Relaxed structures: P-6m2 MoP(10-10) on Pmn21 Cu2MgSiSe4(010)

10 cells of MoP(10-10) on 2 of Cu2MgSiSe4(010), with [1-210] along [001]; the film is strained by +0.6% and −0.4% in the plane and +0.0% along its normal. The learned potential PET-MAD placed the film on the substrate, for up to three pairs of terminations. DFT then relaxed up to 6 Å on each side of the interface, with the rest of the substrate held and the rest of the film rigid, and the same atoms of each slab alone.

The interface (32 Cu, 16 Mg, 50 Mo, 50 P, 64 Se and 16 Si atoms), relaxed in r2SCAN+rVV10:
228
Lattice="6.4949 0 0 0 15.832 0 0 0 53.76" pbc="T T F"
Se 0.754 1.826 7.338
Se 0.754 6.089 7.339
Se 0.754 9.742 7.338
Se 0.754 14.005 7.339
Cu 2.919 1.978 8.156
Cu 2.916 5.929 8.161
Cu 2.919 9.895 8.156
Cu 2.916 13.845 8.161
Se 4.203 7.912 8.306
Se 4.203 15.828 8.306
Si 0.026 0 8.498
Si 0.026 7.916 8.498
Mg 0.155 3.958 8.675
Mg 0.155 11.874 8.675
Se 4.016 3.956 8.782
Se 4.016 11.872 8.782
Se 0.713 0.002 10.706
Mg 3.303 -0.001 10.731
Se 0.713 7.918 10.706
Mg 3.303 7.915 10.731
Si 3.295 3.958 10.955
Si 3.295 11.874 10.955
Se 1.009 3.958 11.088
Se 1.009 11.874 11.088
Cu 6.491 1.954 11.903
Cu 6.491 5.962 11.903
Cu 6.491 9.87 11.903
Cu 6.491 13.878 11.903
Se 4.105 2.12 12.04
Se 4.105 5.796 12.04
Se 4.105 10.036 12.04
Se 4.105 13.712 12.04
Se 0.858 1.838 14.174
Se 0.858 6.078 14.174
Se 0.858 9.754 14.174
Se 0.858 13.994 14.174
Cu 3.244 2.004 14.311
Cu 3.244 5.912 14.311
Cu 3.244 9.92 14.311
Cu 3.244 13.828 14.311
Se 4.258 0 15.162
Se 4.258 7.916 15.162
Si 0.057 0 15.292
Si 0.057 7.916 15.292
Mg 0.078 3.958 15.445
Mg 0.078 11.874 15.445
Se 3.992 3.958 15.5
Se 3.992 11.874 15.5
Se 0.745 0 17.477
Mg 3.325 0 17.532
Se 0.745 7.916 17.477
Mg 3.325 7.916 17.532
Si 3.304 3.958 17.685
Si 3.304 11.874 17.685
Se 1.01 3.958 17.815
Se 1.01 11.874 17.815
Cu 6.491 1.954 18.666
Cu 6.491 5.962 18.666
Cu 6.491 9.87 18.666
Cu 6.491 13.878 18.666
Se 4.105 2.12 18.803
Se 4.105 5.796 18.803
Se 4.105 10.036 18.803
Se 4.105 13.712 18.803
Se 0.858 1.838 20.937
Se 0.858 6.078 20.937
Se 0.858 9.754 20.937
Se 0.858 13.994 20.937
Cu 3.244 2.004 21.074
Cu 3.244 5.912 21.074
Cu 3.244 9.92 21.074
Cu 3.244 13.828 21.074
Se 4.258 0 21.925
Se 4.258 7.916 21.925
Si 0.057 0 22.055
Si 0.057 7.916 22.055
Mg 0.078 3.958 22.208
Mg 0.078 11.874 22.208
Se 3.992 3.958 22.262
Se 3.992 11.874 22.262
Se 0.745 0 24.24
Se 0.745 7.916 24.24
Mg 3.325 0 24.295
Mg 3.325 7.916 24.295
Si 3.304 3.958 24.448
Si 3.304 11.874 24.448
Se 1.01 3.958 24.578
Se 1.01 11.874 24.578
Cu 6.491 1.954 25.428
Cu 6.491 5.962 25.428
Cu 6.491 9.87 25.428
Cu 6.491 13.878 25.428
Se 4.105 2.12 25.565
Se 4.105 5.796 25.565
Se 4.105 10.036 25.565
Se 4.105 13.712 25.565
Se 0.863 1.852 27.678
Se 0.854 6.121 27.733
Se 0.854 9.71 27.733
Se 0.863 13.98 27.678
Cu 3.221 2.039 27.805
Cu 3.253 6.114 27.842
Cu 3.253 9.716 27.842
Cu 3.221 13.791 27.805
Se 4.295 0 28.405
Si 0.059 0 28.756
Se 4.002 4.016 28.841
Se 4.002 11.815 28.841
Si 0.067 7.915 28.948
Mg 0.09 3.971 28.963
Mg 0.09 11.861 28.962
Se 4.255 7.915 29.083
Mg 3.231 0 30.677
Se 0.724 0 30.946
Si 3.361 3.804 31.004
Si 3.36 12.027 31.005
Se 0.844 7.915 31.174
Se 1.108 4.007 31.307
Se 1.108 11.824 31.306
Mg 3.438 7.916 31.748
Se 4.256 1.931 31.954
Se 4.255 13.901 31.954
Cu 0.185 1.977 32.24
Se 4.39 5.476 32.152
Se 4.39 10.356 32.152
Cu 0.185 13.854 32.24
Cu 0.417 6.108 32.87
Cu 0.416 9.723 32.869
P 0.634 1.582 34.397
P 3.873 7.915 34.428
P 0.634 14.248 34.397
P 0.632 7.914 34.502
P 3.882 1.568 34.612
P 0.627 4.732 34.611
P 3.88 4.749 34.569
P 0.627 11.097 34.61
P 3.88 11.08 34.57
P 3.882 14.26 34.612
Mo 2.226 -0.001 35.507
Mo 5.517 -0.001 35.539
Mo 2.265 3.171 35.546
Mo 2.265 6.335 35.547
Mo 5.514 6.347 35.55
Mo 2.265 9.494 35.546
Mo 5.515 9.482 35.549
Mo 2.264 12.658 35.546
Mo 5.508 3.17 35.552
Mo 5.509 12.659 35.552
P 2.255 1.576 37.374
P 5.51 1.577 37.388
P 2.26 4.747 37.385
P 5.504 4.747 37.392
P 2.259 7.915 37.381
P 5.501 7.915 37.387
P 2.26 11.082 37.385
P 5.504 11.083 37.392
P 2.255 14.253 37.374
P 5.51 14.253 37.388
Mo 0.64 -0.001 38.302
Mo 3.883 -0.001 38.305
Mo 0.639 3.163 38.306
Mo 3.88 3.164 38.305
Mo 0.635 6.332 38.313
Mo 3.879 6.332 38.3
Mo 0.635 9.498 38.313
Mo 3.879 9.497 38.3
Mo 0.639 12.666 38.306
Mo 3.88 12.666 38.305
P 0.635 1.582 40.171
P 3.883 1.582 40.171
P 0.635 4.748 40.171
P 3.883 4.748 40.171
P 0.635 7.914 40.171
P 3.883 7.914 40.171
P 0.635 11.081 40.171
P 3.883 11.081 40.171
P 0.635 14.247 40.171
P 3.883 14.247 40.171
Mo 2.258 0 41.1
Mo 5.506 0 41.1
Mo 2.258 3.166 41.1
Mo 5.506 3.166 41.1
Mo 2.258 6.333 41.1
Mo 5.506 6.333 41.1
Mo 2.258 9.499 41.1
Mo 5.506 9.499 41.1
Mo 2.258 12.665 41.1
Mo 5.506 12.665 41.1
P 2.258 1.584 42.969
P 5.505 1.584 42.969
P 2.258 4.751 42.969
P 5.505 4.751 42.969
P 2.258 7.917 42.969
P 5.505 7.917 42.969
P 2.258 11.084 42.969
P 5.505 11.084 42.969
P 2.258 14.25 42.969
P 5.505 14.25 42.969
Mo 0.633 0.003 43.891
Mo 3.881 0.003 43.891
Mo 0.633 3.169 43.891
Mo 3.881 3.169 43.891
Mo 0.633 6.336 43.891
Mo 3.881 6.336 43.891
Mo 0.633 9.502 43.891
Mo 3.881 9.502 43.891
Mo 0.633 12.668 43.891
Mo 3.881 12.668 43.891
P 0.632 1.587 45.796
P 3.88 1.587 45.796
P 0.632 4.753 45.796
P 3.88 4.753 45.796
P 0.632 7.919 45.796
P 3.88 7.919 45.796
P 0.632 11.086 45.796
P 3.88 11.086 45.796
P 0.632 14.252 45.796
P 3.88 14.252 45.796
Mo 2.255 0.005 46.496
Mo 5.502 0.005 46.496
Mo 2.255 3.171 46.496
Mo 5.502 3.171 46.496
Mo 2.255 6.338 46.496
Mo 5.502 6.338 46.496
Mo 2.255 9.504 46.496
Mo 5.502 9.504 46.496
Mo 2.255 12.67 46.496
Mo 5.502 12.67 46.496

The strained slab of P-6m2 MoP(10-10) alone (50 Mo and 50 P atoms), relaxed in r2SCAN+rVV10:
100
Lattice="6.4949 0 0 0 15.832 0 0 0 25.6" pbc="T T F"
P 0.669 1.582 6.783
P 3.917 1.582 6.783
P 0.669 4.748 6.783
P 3.917 4.748 6.783
P 0.669 7.914 6.783
P 3.917 7.914 6.783
P 0.669 11.081 6.783
P 3.917 11.081 6.783
P 0.669 14.247 6.783
P 3.917 14.247 6.783
Mo 2.293 3.164 7.821
Mo 5.54 3.164 7.821
Mo 2.293 6.331 7.821
Mo 5.54 6.331 7.821
Mo 2.293 9.497 7.821
Mo 5.54 9.497 7.821
Mo 2.293 12.664 7.821
Mo 5.54 12.664 7.821
Mo 2.293 15.83 7.821
Mo 5.54 15.83 7.821
P 2.293 1.581 9.642
P 5.54 1.581 9.642
P 2.293 4.748 9.642
P 5.54 4.748 9.642
P 2.293 7.914 9.642
P 5.54 7.914 9.642
P 2.293 11.081 9.642
P 5.54 11.081 9.642
P 2.293 14.247 9.642
P 5.54 14.247 9.642
Mo 0.669 3.165 10.565
Mo 3.917 3.165 10.565
Mo 0.669 6.331 10.565
Mo 3.917 6.331 10.565
Mo 0.669 9.497 10.565
Mo 3.917 9.497 10.565
Mo 0.669 12.664 10.565
Mo 3.917 12.664 10.565
Mo 0.669 15.83 10.565
Mo 3.917 15.83 10.565
P 0.67 1.581 12.431
P 3.917 1.581 12.431
P 0.67 4.747 12.431
P 3.917 4.747 12.431
P 0.67 7.914 12.431
P 3.917 7.914 12.431
P 0.67 11.08 12.431
P 3.917 11.08 12.431
P 0.67 14.247 12.431
P 3.917 14.247 12.431
Mo 2.293 -0.001 13.361
Mo 5.54 -0.001 13.361
Mo 2.293 3.166 13.361
Mo 5.54 3.166 13.361
Mo 2.293 6.332 13.361
Mo 5.54 6.332 13.361
Mo 2.293 9.499 13.361
Mo 5.54 9.499 13.361
Mo 2.293 12.665 13.361
Mo 5.54 12.665 13.361
P 2.292 1.584 15.229
P 5.539 1.584 15.229
P 2.292 4.75 15.229
P 5.539 4.75 15.229
P 2.292 7.917 15.229
P 5.539 7.917 15.229
P 2.292 11.083 15.229
P 5.539 11.083 15.229
P 2.292 14.249 15.229
P 5.539 14.249 15.229
Mo 0.668 0.002 16.152
Mo 3.915 0.002 16.152
Mo 0.668 3.169 16.152
Mo 3.915 3.169 16.152
Mo 0.668 6.335 16.152
Mo 3.915 6.335 16.152
Mo 0.668 9.502 16.152
Mo 3.915 9.502 16.152
Mo 0.668 12.668 16.152
Mo 3.915 12.668 16.152
P 0.666 1.586 18.057
P 3.914 1.586 18.057
P 0.666 4.752 18.057
P 3.914 4.752 18.057
P 0.666 7.919 18.057
P 3.914 7.919 18.057
P 0.666 11.085 18.057
P 3.914 11.085 18.057
P 0.666 14.252 18.057
P 3.914 14.252 18.057
Mo 2.289 0.004 18.757
Mo 5.537 0.004 18.757
Mo 2.289 3.171 18.757
Mo 5.537 3.171 18.757
Mo 2.289 6.337 18.757
Mo 5.537 6.337 18.757
Mo 2.289 9.504 18.757
Mo 5.537 9.504 18.757
Mo 2.289 12.67 18.757
Mo 5.537 12.67 18.757
